Relaxed structures from a DFT study of an O vacancy near the interface of amorphous HfO2 on amorphous InGaZn4O7

They can include metastable forms and reference structures, such as a clean host or a free molecule. Learned potentials proposed many of the starting structures, and made any amorphous part.

A reaction's end (Ga11H2Hf40In11O156Zn44, charge +2), relaxed in HSE06:
264
Lattice="11 0 0 0 11 0 0 0 26.5684" pbc="T T T"
O 4.348 8.583 0.109
O 2.895 6.476 0.636
O 10.888 7.12 0.567
In 1.555 2.509 0.801
O 6.729 8.967 0.928
O 9.694 9.515 0.894
Zn 7.317 7.11 1.138
Zn 0.159 10.796 1.068
O 6.15 5.547 1.299
Zn 5.896 1.771 1.404
O 1.317 4.448 1.438
Zn 2.831 8.366 1.45
O 5.146 10.962 1.535
O 1.832 9.957 1.554
In 7.958 10.503 1.578
Zn 4.409 6.044 1.947
O 10.92 1.597 1.978
Zn 3.311 0.043 2.197
Zn 10.173 7.951 2.208
O 7.847 1.425 2.279
O 2.671 1.873 2.433
O 5.463 3.209 2.581
O 8.947 4.117 2.632
Zn 5.521 9.15 2.559
Ga 9.345 2.353 2.718
Zn 6.966 4.366 2.659
O 8.44 7.228 2.783
O 4.21 7.804 2.857
Zn 1.509 5.152 3.189
O 3.487 5.401 3.58
O 0.154 6.492 3.648
O 7.073 9.937 3.578
Zn 1.02 1.843 3.694
In 3.789 3.206 3.706
O 10.282 9.152 3.933
O 4.032 10.562 4.034
In 9.108 5.673 4.098
Zn 5.832 0.246 4.382
O 1.782 3.511 4.407
Zn 8.238 8.631 4.405
O 10.01 1.869 4.457
O 7.166 4.858 4.576
Ga 3.625 7.025 4.593
O 2.212 8.348 4.585
Zn 10.175 10.937 4.716
Ga 0.435 7.933 4.774
O 5.061 2.072 5.027
O 1.331 0.304 5.097
Ga 2.77 10.012 5.181
Zn 6.431 3.352 5.452
O 5.098 7.389 5.64
O 8.348 7.166 5.664
O 10.123 4.94 5.846
Zn 1.114 4.651 5.883
Zn 6.588 6.152 5.994
Zn 9.635 3.038 6.064
O 2.446 6.081 6.187
O 8.987 10.448 6.151
O 6.084 10.834 6.37
O 0.149 7.918 6.588
Ga 1.265 1.315 6.663
Zn 4.737 1.271 6.75
O 7.841 2.416 6.713
Zn 5.436 8.973 6.687
O 5.5 4.553 6.846
O 0.519 2.949 6.907
O 3.316 9.473 6.901
Ga 7.739 0.513 6.966
Zn 3.805 5.281 7.347
In 9.563 6.53 7.309
O 2.929 1.1 7.447
Zn 10.229 9.549 7.375
Zn 2.054 7.653 7.527
O 0.295 0.201 7.77
O 7.806 5.469 8.001
O 6.437 8.318 8.288
O 5.375 2.021 8.428
In 6.713 3.644 8.368
Ga 2.693 10.417 8.5
Zn 0.754 3.876 8.685
O 2.735 4.101 8.733
O 3.601 6.868 8.724
O 7.815 0.268 8.771
O 10.843 5.602 8.753
O 9.458 8.374 8.772
O 1.568 8.998 8.95
Zn 3.436 2.33 9.128
Zn 4.707 8.338 9.34
Ga 0.336 0.905 9.477
In 6.86 6.471 9.523
O 4.246 10.2 9.619
Zn 5.705 0.635 9.743
O 10.797 2.591 9.794
In 7.752 9.372 9.766
O 2.125 0.737 9.91
O 5.499 4.902 9.98
In 3.458 5.472 10.269
In 10.972 8.904 10.312
Zn 8.31 1.338 10.43
O 7.45 3.105 10.379
Ga 10.371 5.894 10.47
O 10.238 10.864 10.453
O 6.151 8.02 10.768
O 4.306 1.921 10.903
O 8.507 6.107 10.855
O 6.947 10.977 11.108
Zn 5.642 3.339 11.297
O 0.476 7.136 11.263
O 8.961 8.897 11.49
In 3.373 10.868 11.533
Zn 8.482 4.245 11.592
Zn 10.825 2.633 11.742
O 2.502 4.374 11.733
O 10.479 4.549 11.742
O 3.793 6.921 11.911
O 1.692 9.701 12.092
Zn 2.816 2.541 12.174
O 9.13 1.62 12.308
Zn 2.075 7.811 12.282
Zn 9.45 10.632 12.261
Ga 5.236 7.973 12.398
Zn 8.357 7.365 12.452
O 4.76 9.744 12.721
O 1.096 1.886 12.946
Zn 6.462 10.808 12.961
O 5.127 3.973 13.103
Zn 0.3 5.55 13.222
Zn 3.303 5.106 13.331
O 3.666 1.109 13.382
O 6.583 7.132 13.365
O 8.173 4.125 13.524
Zn 1.117 10.739 13.746
O 6.585 1.641 13.804
Zn 6.493 5.134 13.824
O 9.642 6.621 13.82
Ga 8.316 2.304 13.865
O 1.904 6.55 13.853
O 10.185 10.046 13.945
O 7.248 9.7 14.36
Hf 4.817 2.308 14.554
H 4.552 6.191 14.614
Zn 10.322 8.218 14.591
O 2.906 3.482 14.742
O 10.822 4.203 14.688
Zn 4.122 10.217 14.686
Hf 1.038 2.612 14.919
H 4.552 5.484 14.903
O 4.529 8.145 14.913
O 2.277 9.639 15.008
O 9.373 1.624 15.231
Hf 9.203 5.244 15.374
O 1.017 0.744 15.515
O 7.223 5.931 15.5
Hf 2.565 7.612 15.538
Hf 6.591 7.927 15.466
Hf 8.8 10.463 15.479
O 4.724 0.768 15.936
O 5.114 3.752 16.042
O 0.589 7.913 16.046
O 8.632 8.335 15.994
O 8.087 3.82 16.252
O 7.53 0.619 16.557
O 2.82 5.963 16.641
O 1.522 3.079 16.84
O 10.266 9.995 16.762
Hf 1.333 10.242 16.903
Hf 3.233 4.157 16.954
O 6.013 9.335 16.95
O 9.697 6.022 17.132
O 5.621 6.772 17.068
Hf 8.659 2.202 17.305
O 2.912 8.692 17.326
Hf 6.487 4.847 17.372
Hf 5.821 0.325 17.64
Hf 10.167 7.963 17.567
O 1.845 0.674 18.135
Hf 4.715 8.246 18.054
O 10.114 3.534 18.163
O 10.047 1.036 18.339
O 7.127 2.955 18.36
O 4.677 4.428 18.434
Hf 0.737 2.252 18.58
O 0.528 9.156 18.648
O 7.597 5.863 18.805
O 8.752 8.661 18.922
O 4.746 10.101 18.908
O 7.397 0.395 19.029
O 2.181 3.944 19.134
O 5.001 1.636 19.192
Hf 9.449 5.139 19.247
O 0.142 6.584 19.232
Hf 9.192 10.643 19.632
O 5.529 7.551 19.809
Hf 4.085 3.354 20.085
Hf 7.581 7.703 20.299
Hf 7.101 2.076 20.362
O 8.533 3.655 20.449
Hf 1.528 5.537 20.375
Hf 1.101 8.858 20.487
Hf 4.289 0.097 20.554
O 0.474 2.048 20.575
O 2.59 7.399 20.63
O 2.359 10.384 20.661
O 8.857 1.15 20.907
O 10.75 4.661 20.9
O 8.864 6.428 21
O 10.763 10.346 21.025
O 3.216 1.778 21.098
O 5.786 3.506 21.111
O 3.317 4.834 21.339
O 8.217 9.546 21.262
O 6.048 0.602 21.457
Hf 9.856 2.762 21.672
Hf 4.59 7.416 21.672
O 4.656 9.485 21.815
Hf 1.495 0.836 21.894
O 10.926 7.892 22.031
O 6.621 7.996 22.165
O 1.258 5.799 22.465
O 5.62 5.905 22.583
Hf 9.999 5.95 22.627
O 7.718 2.56 22.693
Hf 6.515 10.052 22.684
O 1.475 3.014 22.889
Hf 9.865 9.852 22.881
O 10.739 1.077 23.036
Hf 6.402 4.107 23.011
O 1.405 9.664 22.981
O 10.124 3.95 23.32
Hf 2.715 4.428 23.273
O 3.498 7.416 23.369
O 8.11 5.483 23.486
Hf 1.461 7.634 23.493
O 4.505 3.445 23.634
O 8.216 10.851 23.565
O 2.508 0.833 23.691
O 8.845 8.179 23.726
Hf 7.014 7.121 24.111
O 5.66 0.605 24.24
O 10.872 6.715 24.537
O 6.027 8.937 24.487
Hf 0.319 2.461 24.577
Hf 7.647 1.475 24.651
O 2.356 5.709 24.834
O 10.68 9.701 24.79
Hf 4.032 1.807 24.86
O 7.066 3.549 25.001
Zn 8.986 4.129 25.023
Hf 1.784 10.412 24.953
O 9.407 2.075 25.213
O 5.518 6.098 25.21
O 2.055 8.418 25.288
O 2.293 2.967 25.401
Hf 3.833 7.151 25.455
Hf 9.786 8.116 25.688
O 3.59 0.005 25.814
O 10.868 4.121 25.796
O 8.106 7.056 25.905
O 0.817 0.903 26.015
Hf 5.498 10.158 26.111
O 7.2 0.393 26.328
Zn 5.81 4.386 26.296
O 4.967 2.604 26.412
Hf 1.02 5.649 26.426
